CsRb2Na3Bi2 (R-3m)

This crystal was modelled from Cs3Na3As2 (R-3m; itself a constructed crystal) by replacing 66.7% of the Cs by Rb in an ordered pattern, then replacing As by Bi.

Our DFT code relaxed the cell in HSE06, with our DFT code's soft PAW datasets, plane waves to 420 eV, Gaussian smearing of 0.02 eV. A copy was also relaxed with r2SCAN (our DFT code) and the machine-learned potential MACE-MPA-0.

Computing times, on virtual CPUs of a shared AMD EPYC server
Method | k-points | One run
HSE06 (our DFT code) | 5×5×5 | 48 s on 6 CPUs
r2SCAN (our DFT code) | 5×5×5 | 57 s on 1 CPU
revTPSS (VASP) | 5×5×5 | not given
r2SCANh (VASP) | 3×3×3 | not given
MACE-MPA-0 | n/a | under 1 s on 1 CPU
One run is the wall time to compute the 8-atom cell from scratch, at fixed geometry with those k-points, plus any analysis of its bands, orbitals and charges, which differs between methods. Semilocal runs correct the energies, forces and stresses of r2SCANh (VASP) for a coarse k-mesh, and a single run's time leaves them out.

Spin-orbit coupling is left out of the properties listed below, though the crystal holds Bi.

Property | HSE06 | r2SCAN | MACE-MPA-0
Band gap (eV) | 0.50 | 0.47 | n/a
Formation energy (eV/atom) | −0.401 | −0.470 | −0.332
Volume per atom (Å³) | 45.70 | 45.55 | 46.43
Bulk modulus (GPa) | n/a | n/a | 12
Harmonic-mean electron mass (m_e) | n/a | 0.104 | n/a

In HSE06 the gap is nearly direct. Local-orbital PBEsol+D3(BJ) in the program SIESTA disagrees on the volume per atom, giving 39.85 Å³. vdW-DF3-opt2 typically makes a semiconductor's gap 1.2 eV too narrow. VdW-DF3-opt2 in the program Quantum ESPRESSO disagrees on the band gap, giving 0.09 eV.

At 0 K, HSE06 finds no imaginary vibration at the zone centre, though PBEsol in our DFT code finds a vibration that is very soft or unstable.

{"space_group": "R-3m (No. 166, hexagonal axes)", "abc_angstrom": [6.879, 6.879, 26.763], "angles": [90, 90, 120], "sites": [["Na", "9d", 0, 0.5, 0.5], ["Bi", "6c", 0, 0, 0.2552], ["Cs", "3a", 0, 0, 0], ["Rb", "6c", 0, 0, 0.395]]}